Relaxed structures from a DFT study of Cl at the Σ5 (210)[001] symmetric tilt grain boundary in bcc Mo

They can include metastable forms and reference structures, such as a clean host or a free molecule. Learned potentials proposed many of the starting structures, and made any amorphous part.

A periodic cell (1 Cl and 145 Mo atoms), relaxed in r2SCAN with the first 21 atoms held:
146
Lattice="12.6031 0 0 0 7.0453 0 0 0 26.1918" pbc="T T T"
Mo 9.452 1.679 0
Mo 4.401 1.765 0.131
Mo 6.965 1.769 0.29
Mo 2.405 4.184 1.033
Mo 5.536 4.225 1.046
Mo 8.645 4.182 1.039
Mo 11.814 4.15 1.012
Mo 0.781 6.439 1.406
Mo 10.29 6.401 1.434
Mo 7.126 6.347 1.508
Mo 3.927 6.376 1.476
Mo 11.779 6.347 24.684
Mo 2.375 6.376 24.716
Mo 5.52 6.439 24.786
Mo 8.614 6.401 24.758
Mo 0.765 4.225 25.146
Mo 3.897 4.184 25.158
Mo 7.091 4.15 25.18
Mo 10.26 4.182 25.152
Mo 11.94 1.769 25.902
Mo 1.901 1.765 26.061
Mo 11.843 1.422 2.277
Mo 2.446 1.408 2.373
Mo 5.55 1.388 2.484
Mo 8.684 1.395 2.451
Mo 0.835 3.53 3.035
Mo 10.266 3.53 3.045
Mo 3.995 3.537 3.072
Mo 7.117 3.527 3.086
Mo 2.411 5.666 3.707
Mo 5.561 5.655 3.741
Mo 8.719 5.656 3.719
Mo 11.872 5.67 3.67
Mo 0.839 0.696 4.41
Mo 3.981 0.695 4.447
Mo 10.305 0.692 4.422
Mo 7.143 0.694 4.461
Mo 2.421 2.835 5.149
Mo 11.878 2.833 5.118
Mo 5.569 2.839 5.191
Mo 8.728 2.836 5.166
Mo 0.852 4.937 5.822
Mo 10.311 4.939 5.829
Mo 3.998 4.944 5.851
Mo 7.154 4.944 5.853
Mo 11.895 0.002 6.522
Mo 2.429 0.001 6.555
Mo 5.579 0.003 6.573
Mo 8.742 0.003 6.551
Mo 0.863 2.107 7.246
Mo 10.32 2.104 7.244
Mo 4.011 2.107 7.267
Mo 7.164 2.108 7.269
Mo 8.755 4.219 7.943
Mo 11.905 4.221 7.922
Mo 2.447 4.217 7.953
Mo 5.601 4.22 7.967
Mo 0.876 6.346 8.664
Mo 4.019 6.349 8.683
Mo 10.335 6.349 8.661
Mo 7.177 6.354 8.674
Mo 2.456 1.382 9.398
Mo 5.599 1.385 9.405
Mo 8.758 1.39 9.385
Mo 11.906 1.393 9.357
Mo 0.872 3.527 10.027
Mo 4.045 3.511 10.045
Mo 7.193 3.521 10.042
Mo 10.326 3.53 10.015
Mo 11.944 5.627 10.668
Mo 5.681 5.651 10.746
Mo 8.795 5.653 10.707
Mo 2.584 5.633 10.77
Mo 0.891 0.733 11.55
Mo 10.268 0.728 11.555
Mo 3.996 0.641 11.676
Mo 7.106 0.657 11.656
Mo 11.852 2.787 12.037
Mo 8.723 2.829 12.05
Mo 2.413 2.91 12.065
Mo 5.588 2.885 12.063
Mo 10.37 5.145 12.83
Mo 7.671 5.269 13.042
Cl 0.019 6.119 13.094
Mo 5.008 5.286 13.188
Mo 2.309 5.185 13.366
Mo 0.755 2.821 14.135
Mo 3.882 2.845 14.141
Mo 7.005 2.881 14.138
Mo 10.17 2.895 14.127
Mo 8.598 0.652 14.537
Mo 2.33 0.748 14.634
Mo 5.488 0.67 14.559
Mo 11.709 0.732 14.62
Mo 10.019 5.639 15.414
Mo 0.671 5.637 15.504
Mo 3.824 5.664 15.502
Mo 6.931 5.656 15.469
Mo 11.722 3.539 16.142
Mo 2.278 3.543 16.169
Mo 5.409 3.528 16.168
Mo 8.549 3.518 16.154
Mo 0.696 1.407 16.806
Mo 3.85 1.399 16.817
Mo 7.001 1.389 16.814
Mo 10.139 1.387 16.787
Mo 2.273 6.36 17.523
Mo 5.43 6.358 17.542
Mo 8.579 6.353 17.521
Mo 11.723 6.357 17.503
Mo 0.702 4.23 18.239
Mo 10.151 4.223 18.227
Mo 3.859 4.224 18.263
Mo 7.004 4.223 18.258
Mo 2.291 2.113 18.937
Mo 5.442 2.115 18.948
Mo 8.582 2.11 18.937
Mo 11.734 2.115 18.919
Mo 0.714 0.008 19.623
Mo 10.157 0.005 19.624
Mo 3.877 0.009 19.656
Mo 7.017 0.007 19.663
Mo 11.747 4.949 20.335
Mo 2.303 4.95 20.347
Mo 5.455 4.942 20.374
Mo 8.597 4.943 20.357
Mo 0.726 2.84 21.007
Mo 10.173 2.838 21.017
Mo 3.881 2.839 21.052
Mo 7.028 2.837 21.067
Mo 11.759 0.697 21.731
Mo 2.319 0.699 21.75
Mo 5.466 0.698 21.78
Mo 8.601 0.697 21.765
Mo 0.74 5.657 22.453
Mo 3.894 5.666 22.493
Mo 7.038 5.674 22.52
Mo 10.187 5.66 22.466
Mo 2.308 3.538 23.125
Mo 8.642 3.534 23.142
Mo 11.791 3.53 23.103
Mo 5.472 3.53 23.158
Mo 0.749 1.388 23.711
Mo 10.22 1.398 23.739
Mo 3.854 1.409 23.82
Mo 7.063 1.425 23.913

A periodic cell (1 Cl and 145 Mo atoms), relaxed in r2SCAN with the first 21 atoms held:
146
Lattice="12.6031 0 0 0 7.0453 0 0 0 26.1918" pbc="T T T"
Mo 9.452 1.679 0
Mo 4.401 1.765 0.131
Mo 6.965 1.769 0.29
Mo 2.405 4.184 1.033
Mo 5.536 4.225 1.046
Mo 8.645 4.182 1.039
Mo 11.814 4.15 1.012
Mo 0.781 6.439 1.406
Mo 10.29 6.401 1.434
Mo 7.126 6.347 1.508
Mo 3.927 6.376 1.476
Mo 11.779 6.347 24.684
Mo 2.375 6.376 24.716
Mo 5.52 6.439 24.786
Mo 8.614 6.401 24.758
Mo 0.765 4.225 25.146
Mo 3.897 4.184 25.158
Mo 7.091 4.15 25.18
Mo 10.26 4.182 25.152
Mo 11.94 1.769 25.902
Mo 1.901 1.765 26.061
Mo 11.794 1.422 2.282
Mo 2.404 1.409 2.368
Mo 5.513 1.388 2.483
Mo 8.643 1.393 2.455
Mo 0.789 3.529 3.031
Mo 10.221 3.53 3.047
Mo 3.952 3.534 3.067
Mo 7.074 3.529 3.089
Mo 2.341 5.665 3.698
Mo 5.496 5.656 3.74
Mo 8.651 5.655 3.727
Mo 11.799 5.668 3.673
Mo 0.761 0.696 4.405
Mo 3.909 0.695 4.444
Mo 10.228 0.692 4.427
Mo 7.07 0.694 4.463
Mo 2.327 2.836 5.137
Mo 11.783 2.832 5.121
Mo 5.48 2.838 5.19
Mo 8.634 2.832 5.176
Mo 0.748 4.94 5.821
Mo 3.897 4.943 5.84
Mo 10.206 4.938 5.831
Mo 7.054 4.943 5.861
Mo 2.311 0.005 6.534
Mo 11.767 0.002 6.525
Mo 5.465 0.003 6.572
Mo 8.625 7.044 6.571
Mo 0.732 2.106 7.236
Mo 3.881 2.109 7.26
Mo 7.035 2.104 7.273
Mo 10.189 2.109 7.254
Mo 2.297 4.217 7.929
Mo 11.752 4.222 7.923
Mo 5.449 4.218 7.965
Mo 8.604 4.215 7.964
Mo 7.027 6.348 8.69
Mo 10.172 6.348 8.671
Mo 0.715 6.351 8.654
Mo 3.87 6.353 8.666
Mo 2.286 1.389 9.376
Mo 5.443 1.383 9.403
Mo 8.587 1.383 9.407
Mo 11.744 1.395 9.36
Mo 0.713 3.531 10.01
Mo 3.845 3.519 10.035
Mo 10.166 3.528 10.034
Mo 6.994 3.512 10.05
Mo 5.363 5.647 10.741
Mo 11.709 5.63 10.669
Mo 2.253 5.652 10.694
Mo 8.466 5.631 10.775
Mo 0.765 0.734 11.55
Mo 3.927 0.658 11.648
Mo 10.147 0.73 11.558
Mo 7.038 0.638 11.673
Mo 2.311 2.837 12.047
Mo 11.786 2.796 12.043
Mo 5.441 2.881 12.063
Mo 8.616 2.901 12.069
Mo 0.7 5.164 12.82
Mo 3.385 5.281 13.029
Cl 11.019 6.101 13.086
Mo 6.04 5.282 13.182
Mo 8.729 5.168 13.38
Mo 7.137 2.836 14.143
Mo 10.265 2.8 14.144
Mo 0.839 2.897 14.12
Mo 4.011 2.881 14.133
Mo 2.415 0.643 14.524
Mo 5.525 0.662 14.557
Mo 8.682 0.735 14.638
Mo 11.906 0.725 14.623
Mo 0.997 5.632 15.414
Mo 10.342 5.631 15.51
Mo 4.086 5.652 15.466
Mo 7.192 5.656 15.506
Mo 2.46 3.512 16.146
Mo 11.886 3.531 16.143
Mo 5.601 3.52 16.167
Mo 8.729 3.532 16.177
Mo 0.866 1.385 16.78
Mo 4.008 1.386 16.807
Mo 7.158 1.391 16.823
Mo 10.308 1.397 16.816
Mo 2.429 6.349 17.512
Mo 5.581 6.352 17.542
Mo 8.734 6.351 17.533
Mo 11.886 6.35 17.505
Mo 0.855 4.218 18.219
Mo 4.007 4.22 18.249
Mo 10.303 4.223 18.246
Mo 7.151 4.219 18.273
Mo 2.421 2.107 18.926
Mo 5.565 2.109 18.947
Mo 8.71 2.106 18.948
Mo 11.867 2.108 18.92
Mo 0.839 0.002 19.613
Mo 3.99 0.003 19.648
Mo 10.283 0.002 19.634
Mo 7.13 0.004 19.673
Mo 2.406 4.944 20.344
Mo 11.854 4.944 20.336
Mo 5.553 4.936 20.376
Mo 8.7 4.94 20.361
Mo 0.821 2.837 21
Mo 3.97 2.834 21.045
Mo 10.268 2.835 21.025
Mo 7.117 2.835 21.075
Mo 2.394 0.695 21.747
Mo 11.836 0.694 21.731
Mo 5.537 0.694 21.781
Mo 8.674 0.693 21.769
Mo 0.809 5.657 22.45
Mo 3.961 5.666 22.489
Mo 7.105 5.668 22.523
Mo 10.256 5.655 22.469
Mo 2.352 3.538 23.12
Mo 8.685 3.53 23.148
Mo 11.835 3.528 23.105
Mo 5.513 3.526 23.16
Mo 0.789 1.388 23.71
Mo 10.262 1.395 23.739
Mo 3.893 1.408 23.82
Mo 7.102 1.421 23.913

A periodic cell (1 Cl and 145 Mo atoms), relaxed in r2SCAN with the first 21 atoms held:
146
Lattice="12.6031 0 0 0 7.0453 0 0 0 26.1918" pbc="T T T"
Mo 9.452 1.679 0
Mo 4.401 1.765 0.131
Mo 6.965 1.769 0.29
Mo 2.405 4.184 1.033
Mo 5.536 4.225 1.046
Mo 8.645 4.182 1.039
Mo 11.814 4.15 1.012
Mo 0.781 6.439 1.406
Mo 10.29 6.401 1.434
Mo 7.126 6.347 1.508
Mo 3.927 6.376 1.476
Mo 11.779 6.347 24.684
Mo 2.375 6.376 24.716
Mo 5.52 6.439 24.786
Mo 8.614 6.401 24.758
Mo 0.765 4.225 25.146
Mo 3.897 4.184 25.158
Mo 7.091 4.15 25.18
Mo 10.26 4.182 25.152
Mo 11.94 1.769 25.902
Mo 1.901 1.765 26.061
Mo 11.837 1.421 2.28
Mo 2.444 1.408 2.372
Mo 5.548 1.387 2.485
Mo 8.68 1.394 2.454
Mo 0.831 3.53 3.032
Mo 10.262 3.528 3.045
Mo 3.992 3.536 3.07
Mo 7.114 3.529 3.09
Mo 2.405 5.665 3.704
Mo 5.556 5.656 3.744
Mo 8.712 5.655 3.725
Mo 11.865 5.668 3.67
Mo 0.831 0.696 4.408
Mo 3.976 0.696 4.447
Mo 10.296 0.691 4.429
Mo 7.136 0.694 4.464
Mo 2.411 2.836 5.145
Mo 11.868 2.834 5.12
Mo 5.565 2.837 5.193
Mo 8.717 2.833 5.173
Mo 0.843 4.941 5.821
Mo 3.992 4.943 5.848
Mo 10.299 4.937 5.829
Mo 7.147 4.943 5.862
Mo 2.424 0.003 6.547
Mo 11.881 0.004 6.519
Mo 5.572 0.002 6.583
Mo 8.733 0 6.563
Mo 0.85 2.109 7.241
Mo 3.998 2.104 7.263
Mo 7.156 2.104 7.276
Mo 10.308 2.108 7.254
Mo 2.435 4.226 7.943
Mo 11.889 4.222 7.918
Mo 5.593 4.215 7.968
Mo 8.744 4.214 7.958
Mo 4.014 6.346 8.684
Mo 7.158 6.348 8.694
Mo 0.87 6.36 8.654
Mo 10.313 6.354 8.659
Mo 2.434 1.389 9.385
Mo 5.589 1.367 9.419
Mo 8.737 1.384 9.397
Mo 11.887 1.397 9.363
Mo 0.858 3.544 10.011
Mo 4.026 3.512 10.017
Mo 10.335 3.522 10.031
Mo 7.183 3.509 10.051
Mo 8.812 5.649 10.728
Mo 2.502 5.668 10.732
Mo 11.921 5.673 10.669
Mo 5.664 5.623 10.79
Mo 0.848 0.742 11.591
Mo 4.051 0.704 11.6
Mo 10.269 0.681 11.631
Mo 7.121 0.624 11.703
Mo 2.391 2.846 12.032
Mo 11.871 2.845 12.049
Mo 5.559 2.862 12.052
Mo 8.733 2.869 12.06
Mo 0.714 5.29 12.811
Mo 10.725 5.262 12.995
Cl 3.14 5.024 13.102
Mo 8.158 5.272 13.187
Mo 5.569 5.293 13.381
Mo 7.031 2.849 14.142
Mo 0.74 2.852 14.14
Mo 10.168 2.868 14.134
Mo 3.908 2.844 14.158
Mo 11.782 0.619 14.487
Mo 2.252 0.702 14.586
Mo 5.455 0.742 14.599
Mo 8.635 0.68 14.558
Mo 0.644 5.62 15.403
Mo 10.092 5.645 15.457
Mo 3.801 5.663 15.467
Mo 6.983 5.669 15.522
Mo 11.719 3.505 16.14
Mo 2.271 3.507 16.178
Mo 5.437 3.542 16.182
Mo 8.566 3.519 16.161
Mo 0.708 1.363 16.773
Mo 3.865 1.386 16.808
Mo 7.014 1.393 16.827
Mo 10.164 1.379 16.794
Mo 2.287 6.343 17.508
Mo 11.747 6.344 17.495
Mo 5.432 6.357 17.538
Mo 8.593 6.352 17.53
Mo 0.709 4.21 18.226
Mo 10.162 4.212 18.233
Mo 3.867 4.222 18.251
Mo 7.017 4.218 18.273
Mo 2.3 2.101 18.929
Mo 8.594 2.106 18.937
Mo 11.744 2.1 18.917
Mo 5.448 2.106 18.951
Mo 3.876 0 19.645
Mo 0.728 7.043 19.608
Mo 10.171 7.043 19.629
Mo 7.023 0.003 19.672
Mo 2.31 4.941 20.345
Mo 11.757 4.941 20.33
Mo 5.461 4.939 20.371
Mo 8.607 4.936 20.361
Mo 0.733 2.833 20.999
Mo 3.887 2.832 21.046
Mo 10.184 2.832 21.019
Mo 7.034 2.833 21.073
Mo 2.325 0.694 21.746
Mo 11.768 0.692 21.728
Mo 5.469 0.694 21.784
Mo 8.608 0.691 21.763
Mo 0.747 5.653 22.448
Mo 3.898 5.663 22.488
Mo 7.042 5.668 22.522
Mo 10.194 5.656 22.466
Mo 2.312 3.535 23.123
Mo 8.644 3.528 23.145
Mo 11.794 3.528 23.102
Mo 5.473 3.528 23.16
Mo 0.751 1.385 23.708
Mo 10.223 1.395 23.739
Mo 3.855 1.407 23.819
Mo 7.062 1.422 23.913

A periodic cell (1 Cl and 146 Mo atoms), relaxed in r2SCAN with the first 21 atoms held:
147
Lattice="12.6031 0 0 0 7.0453 0 0 0 26.1918" pbc="T T T"
Mo 9.452 1.679 0
Mo 4.401 1.765 0.131
Mo 6.965 1.769 0.29
Mo 2.405 4.184 1.033
Mo 5.536 4.225 1.046
Mo 8.645 4.182 1.039
Mo 11.814 4.15 1.012
Mo 0.781 6.439 1.406
Mo 10.29 6.401 1.434
Mo 7.126 6.347 1.508
Mo 3.927 6.376 1.476
Mo 11.779 6.347 24.684
Mo 2.375 6.376 24.716
Mo 5.52 6.439 24.786
Mo 8.614 6.401 24.758
Mo 0.765 4.225 25.146
Mo 3.897 4.184 25.158
Mo 7.091 4.15 25.18
Mo 10.26 4.182 25.152
Mo 11.94 1.769 25.902
Mo 1.901 1.765 26.061
Mo 11.817 1.425 2.267
Mo 2.43 1.413 2.361
Mo 8.66 1.398 2.443
Mo 5.531 1.388 2.472
Mo 0.816 3.532 3.015
Mo 10.24 3.532 3.029
Mo 3.978 3.542 3.06
Mo 7.092 3.534 3.08
Mo 11.834 5.674 3.645
Mo 2.38 5.673 3.678
Mo 5.528 5.663 3.731
Mo 8.68 5.662 3.702
Mo 0.802 0.705 4.384
Mo 3.949 0.706 4.434
Mo 10.264 0.7 4.403
Mo 7.102 0.705 4.451
Mo 2.377 2.848 5.118
Mo 8.676 2.846 5.149
Mo 11.829 2.841 5.087
Mo 5.525 2.845 5.176
Mo 0.803 4.952 5.784
Mo 3.951 4.957 5.828
Mo 7.102 4.958 5.842
Mo 10.254 4.951 5.795
Mo 2.374 0.018 6.499
Mo 8.679 0.015 6.521
Mo 11.829 0.019 6.477
Mo 5.523 0.009 6.57
Mo 0.795 2.13 7.195
Mo 3.946 2.128 7.241
Mo 7.1 2.128 7.25
Mo 10.257 2.128 7.206
Mo 2.371 4.244 7.898
Mo 8.68 4.244 7.918
Mo 11.828 4.233 7.854
Mo 5.524 4.232 7.96
Mo 0.792 6.375 8.595
Mo 10.253 6.374 8.606
Mo 3.954 6.365 8.656
Mo 7.094 6.367 8.668
Mo 2.338 1.427 9.296
Mo 8.706 1.426 9.312
Mo 11.824 1.427 9.313
Mo 5.52 1.399 9.377
Mo 0.77 3.544 9.979
Mo 3.92 3.537 10.028
Mo 7.114 3.54 10.038
Mo 10.273 3.541 9.991
Mo 11.821 5.674 10.569
Mo 2.299 5.658 10.653
Mo 8.757 5.651 10.687
Mo 5.516 5.57 10.756
Mo 3.606 0.714 11.492
Mo 7.452 0.719 11.502
Mo 0.725 0.721 11.591
Mo 10.307 0.699 11.626
Mo 2.295 2.905 12.034
Mo 5.512 2.876 12.011
Mo 8.741 2.915 12.046
Mo 11.825 2.89 12.056
Cl 5.529 0.057 12.595
Mo 0.545 5.344 12.847
Mo 10.611 5.338 12.921
Mo 2.977 5.277 13.167
Mo 8.162 5.287 13.214
Mo 5.55 4.921 13.599
Mo 0.801 2.915 14.127
Mo 10.216 2.898 14.14
Mo 3.942 2.791 14.164
Mo 7.093 2.791 14.168
Mo 11.82 0.619 14.512
Mo 2.31 0.645 14.56
Mo 8.713 0.658 14.584
Mo 5.507 0.696 14.908
Mo 0.808 5.638 15.422
Mo 10.187 5.641 15.469
Mo 3.933 5.639 15.596
Mo 7.088 5.641 15.614
Mo 11.804 3.521 16.138
Mo 2.377 3.507 16.164
Mo 8.631 3.503 16.184
Mo 5.507 3.492 16.262
Mo 0.775 1.385 16.784
Mo 10.232 1.385 16.807
Mo 3.922 1.379 16.888
Mo 7.085 1.378 16.899
Mo 11.806 6.35 17.514
Mo 2.335 6.344 17.556
Mo 5.503 6.319 17.645
Mo 8.67 6.341 17.575
Mo 0.77 4.216 18.235
Mo 3.925 4.203 18.308
Mo 7.084 4.199 18.325
Mo 10.236 4.215 18.253
Mo 11.8 2.108 18.92
Mo 2.339 2.107 18.956
Mo 5.502 2.092 19.014
Mo 8.661 2.103 18.974
Mo 0.769 7.044 19.626
Mo 10.227 7.042 19.643
Mo 3.922 7.04 19.697
Mo 7.08 7.037 19.717
Mo 11.802 4.935 20.34
Mo 2.346 4.938 20.373
Mo 5.503 4.923 20.424
Mo 8.656 4.931 20.391
Mo 0.769 2.831 21.011
Mo 10.226 2.829 21.032
Mo 3.919 2.827 21.084
Mo 7.077 2.825 21.11
Mo 11.799 0.69 21.735
Mo 2.35 0.69 21.766
Mo 5.501 0.687 21.814
Mo 8.643 0.687 21.788
Mo 0.773 5.651 22.457
Mo 3.923 5.658 22.515
Mo 7.075 5.663 22.547
Mo 10.225 5.653 22.476
Mo 2.326 3.528 23.137
Mo 11.813 3.526 23.111
Mo 5.491 3.517 23.184
Mo 8.666 3.522 23.161
Mo 0.766 1.383 23.716
Mo 10.243 1.392 23.745
Mo 3.869 1.401 23.833
Mo 7.084 1.417 23.926

A periodic cell (1 Cl and 146 Mo atoms), relaxed in r2SCAN with the first 21 atoms held:
147
Lattice="12.6031 0 0 0 7.0453 0 0 0 26.1918" pbc="T T T"
Mo 9.452 1.679 0
Mo 4.401 1.765 0.131
Mo 6.965 1.769 0.29
Mo 2.405 4.184 1.033
Mo 5.536 4.225 1.046
Mo 8.645 4.182 1.039
Mo 11.814 4.15 1.012
Mo 0.781 6.439 1.406
Mo 10.29 6.401 1.434
Mo 7.126 6.347 1.508
Mo 3.927 6.376 1.476
Mo 11.779 6.347 24.684
Mo 2.375 6.376 24.716
Mo 5.52 6.439 24.786
Mo 8.614 6.401 24.758
Mo 0.765 4.225 25.146
Mo 3.897 4.184 25.158
Mo 7.091 4.15 25.18
Mo 10.26 4.182 25.152
Mo 11.94 1.769 25.902
Mo 1.901 1.765 26.061
Mo 11.813 1.425 2.271
Mo 2.427 1.413 2.356
Mo 8.662 1.397 2.443
Mo 5.534 1.393 2.474
Mo 0.808 3.532 3.014
Mo 10.238 3.536 3.038
Mo 3.978 3.54 3.054
Mo 7.097 3.535 3.081
Mo 11.828 5.676 3.647
Mo 2.374 5.672 3.676
Mo 5.53 5.664 3.718
Mo 8.681 5.664 3.716
Mo 0.796 0.705 4.383
Mo 3.946 0.705 4.423
Mo 10.26 0.703 4.413
Mo 7.107 0.705 4.452
Mo 2.372 2.843 5.107
Mo 11.823 2.846 5.096
Mo 8.678 2.842 5.16
Mo 5.528 2.853 5.17
Mo 0.795 4.954 5.783
Mo 3.951 4.96 5.811
Mo 7.106 4.96 5.845
Mo 10.252 4.952 5.811
Mo 2.369 0.02 6.494
Mo 5.527 0.019 6.535
Mo 11.821 0.017 6.478
Mo 8.681 0.008 6.561
Mo 0.795 2.129 7.193
Mo 3.94 2.133 7.217
Mo 10.25 2.125 7.228
Mo 7.101 2.13 7.252
Mo 2.368 4.234 7.864
Mo 5.523 4.247 7.934
Mo 11.825 4.243 7.881
Mo 8.676 4.232 7.95
Mo 0.796 6.376 8.592
Mo 3.943 6.378 8.618
Mo 10.241 6.363 8.642
Mo 7.104 6.37 8.675
Mo 2.365 1.429 9.321
Mo 5.487 1.428 9.325
Mo 11.851 1.426 9.284
Mo 8.671 1.4 9.371
Mo 0.806 3.545 9.977
Mo 3.91 3.541 9.999
Mo 7.077 3.542 10.044
Mo 10.269 3.533 10.015
Mo 2.366 5.674 10.572
Mo 11.882 5.66 10.633
Mo 5.424 5.649 10.711
Mo 8.699 5.572 10.743
Mo 6.715 0.728 11.515
Mo 10.569 0.708 11.48
Mo 0.857 0.726 11.581
Mo 3.878 0.698 11.647
Mo 8.685 2.871 12.011
Mo 11.879 2.895 12.032
Mo 2.349 2.897 12.057
Mo 5.438 2.929 12.051
Cl 8.642 0.056 12.588
Mo 0.954 5.329 12.814
Mo 3.483 5.367 12.967
Mo 11.129 5.264 13.136
Mo 5.935 5.296 13.251
Mo 8.568 4.916 13.586
Mo 0.769 2.91 14.125
Mo 3.952 2.908 14.145
Mo 7.067 2.793 14.168
Mo 10.222 2.789 14.164
Mo 2.335 0.626 14.519
Mo 11.852 0.632 14.548
Mo 5.446 0.672 14.595
Mo 8.653 0.695 14.902
Mo 0.767 5.63 15.4
Mo 3.974 5.649 15.497
Mo 7.068 5.649 15.621
Mo 10.226 5.632 15.58
Mo 2.356 3.52 16.145
Mo 5.523 3.504 16.194
Mo 11.783 3.509 16.156
Mo 8.643 3.494 16.255
Mo 0.778 1.379 16.781
Mo 3.923 1.389 16.818
Mo 7.068 1.383 16.9
Mo 10.233 1.376 16.877
Mo 11.822 6.344 17.546
Mo 2.352 6.35 17.523
Mo 5.486 6.342 17.586
Mo 8.651 6.32 17.637
Mo 0.786 4.216 18.23
Mo 3.922 4.216 18.27
Mo 7.07 4.201 18.328
Mo 10.233 4.202 18.292
Mo 2.352 2.11 18.927
Mo 11.814 2.106 18.948
Mo 5.487 2.104 18.983
Mo 8.647 2.092 19.005
Mo 0.784 7.043 19.625
Mo 3.921 7.044 19.662
Mo 7.064 7.038 19.718
Mo 10.227 7.037 19.679
Mo 2.352 4.935 20.353
Mo 5.494 4.93 20.403
Mo 8.647 4.924 20.413
Mo 11.809 4.938 20.359
Mo 0.777 2.832 21.009
Mo 3.919 2.828 21.06
Mo 7.064 2.825 21.111
Mo 10.227 2.827 21.057
Mo 11.804 0.689 21.748
Mo 2.354 0.692 21.75
Mo 5.493 0.689 21.806
Mo 8.635 0.683 21.797
Mo 10.225 5.65 22.492
Mo 0.776 5.651 22.457
Mo 3.922 5.659 22.496
Mo 7.067 5.663 22.548
Mo 2.329 3.532 23.13
Mo 11.816 3.522 23.116
Mo 5.489 3.521 23.176
Mo 8.664 3.518 23.169
Mo 0.771 1.383 23.715
Mo 3.87 1.404 23.826
Mo 10.244 1.389 23.753
Mo 7.08 1.417 23.926

A periodic cell (1 Cl and 146 Mo atoms), relaxed in r2SCAN with the first 21 atoms held:
147
Lattice="12.6031 0 0 0 7.0453 0 0 0 26.1918" pbc="T T T"
Mo 9.452 1.679 0
Mo 4.401 1.765 0.131
Mo 6.965 1.769 0.29
Mo 2.405 4.184 1.033
Mo 5.536 4.225 1.046
Mo 8.645 4.182 1.039
Mo 11.814 4.15 1.012
Mo 0.781 6.439 1.406
Mo 10.29 6.401 1.434
Mo 7.126 6.347 1.508
Mo 3.927 6.376 1.476
Mo 11.779 6.347 24.684
Mo 2.375 6.376 24.716
Mo 5.52 6.439 24.786
Mo 8.614 6.401 24.758
Mo 0.765 4.225 25.146
Mo 3.897 4.184 25.158
Mo 7.091 4.15 25.18
Mo 10.26 4.182 25.152
Mo 11.94 1.769 25.902
Mo 1.901 1.765 26.061
Mo 11.815 1.434 2.271
Mo 2.428 1.422 2.359
Mo 8.66 1.41 2.44
Mo 5.532 1.403 2.47
Mo 0.811 3.548 3.017
Mo 10.242 3.548 3.029
Mo 3.974 3.554 3.052
Mo 7.095 3.551 3.075
Mo 2.375 5.689 3.679
Mo 5.529 5.683 3.713
Mo 8.684 5.683 3.699
Mo 11.833 5.692 3.65
Mo 0.798 0.727 4.383
Mo 3.943 0.73 4.419
Mo 7.106 0.729 4.436
Mo 10.266 0.726 4.4
Mo 2.373 2.871 5.115
Mo 8.682 2.875 5.141
Mo 11.828 2.869 5.095
Mo 5.523 2.88 5.158
Mo 0.797 4.982 5.788
Mo 3.945 4.989 5.803
Mo 7.105 4.993 5.824
Mo 10.259 4.982 5.789
Mo 8.688 0.049 6.52
Mo 11.828 0.05 6.485
Mo 2.367 0.051 6.503
Mo 5.518 0.052 6.529
Mo 0.794 2.155 7.204
Mo 3.934 2.167 7.22
Mo 7.101 2.171 7.219
Mo 10.262 2.166 7.211
Mo 2.365 4.27 7.887
Mo 5.517 4.293 7.922
Mo 8.685 4.292 7.915
Mo 11.832 4.269 7.878
Mo 0.794 6.412 8.602
Mo 3.947 6.405 8.612
Mo 7.099 6.423 8.623
Mo 10.249 6.404 8.604
Mo 2.364 1.456 9.336
Mo 5.507 1.463 9.311
Mo 8.688 1.46 9.307
Mo 11.826 1.455 9.328
Mo 0.791 3.583 9.982
Mo 3.919 3.591 9.998
Mo 7.096 3.628 9.954
Mo 10.27 3.593 9.992
Mo 2.366 5.718 10.607
Mo 11.824 5.719 10.605
Mo 5.474 5.679 10.715
Mo 8.719 5.679 10.718
Mo 7.094 1.035 11.347
Mo 3.917 0.733 11.515
Mo 10.273 0.732 11.507
Mo 0.793 0.75 11.581
Mo 2.335 2.914 12.049
Mo 5.429 2.901 11.998
Mo 8.758 2.899 11.999
Mo 11.847 2.908 12.046
Cl 7.09 6.145 12.448
Mo 0.785 5.317 12.772
Mo 3.264 5.418 13.046
Mo 10.908 5.407 13.041
Mo 5.637 4.881 13.682
Mo 8.531 4.873 13.683
Mo 0.783 2.918 14.116
Mo 7.085 2.653 14.159
Mo 3.914 2.759 14.155
Mo 10.26 2.756 14.155
Mo 2.303 0.592 14.5
Mo 11.868 0.588 14.494
Mo 5.428 0.634 14.721
Mo 8.739 0.632 14.717
Mo 0.784 5.577 15.375
Mo 3.931 5.576 15.581
Mo 10.233 5.574 15.577
Mo 7.08 5.615 15.696
Mo 2.359 3.463 16.165
Mo 11.804 3.464 16.162
Mo 5.515 3.423 16.261
Mo 8.643 3.422 16.258
Mo 0.778 1.333 16.778
Mo 3.93 1.327 16.845
Mo 10.229 1.325 16.838
Mo 7.077 1.341 16.903
Mo 2.342 6.31 17.541
Mo 11.819 6.31 17.535
Mo 5.49 6.292 17.626
Mo 8.668 6.293 17.62
Mo 0.779 4.177 18.235
Mo 3.923 4.163 18.3
Mo 7.077 4.159 18.343
Mo 10.237 4.162 18.289
Mo 2.346 2.071 18.948
Mo 11.808 2.069 18.942
Mo 5.497 2.055 19.01
Mo 8.652 2.054 19.004
Mo 0.78 7.011 19.627
Mo 3.92 7.008 19.684
Mo 7.073 7.005 19.73
Mo 10.232 7.006 19.669
Mo 2.348 4.908 20.368
Mo 5.498 4.894 20.419
Mo 8.654 4.896 20.409
Mo 11.81 4.909 20.355
Mo 0.774 2.804 21.011
Mo 3.919 2.8 21.078
Mo 7.072 2.798 21.119
Mo 10.229 2.8 21.052
Mo 11.803 0.667 21.747
Mo 2.352 0.668 21.762
Mo 5.498 0.664 21.816
Mo 8.64 0.661 21.799
Mo 0.775 5.63 22.456
Mo 3.921 5.639 22.506
Mo 10.226 5.632 22.486
Mo 7.071 5.644 22.552
Mo 2.328 3.514 23.138
Mo 11.815 3.507 23.118
Mo 5.489 3.501 23.189
Mo 8.665 3.503 23.174
Mo 0.769 1.368 23.718
Mo 3.87 1.389 23.833
Mo 10.244 1.377 23.754
Mo 7.084 1.405 23.93
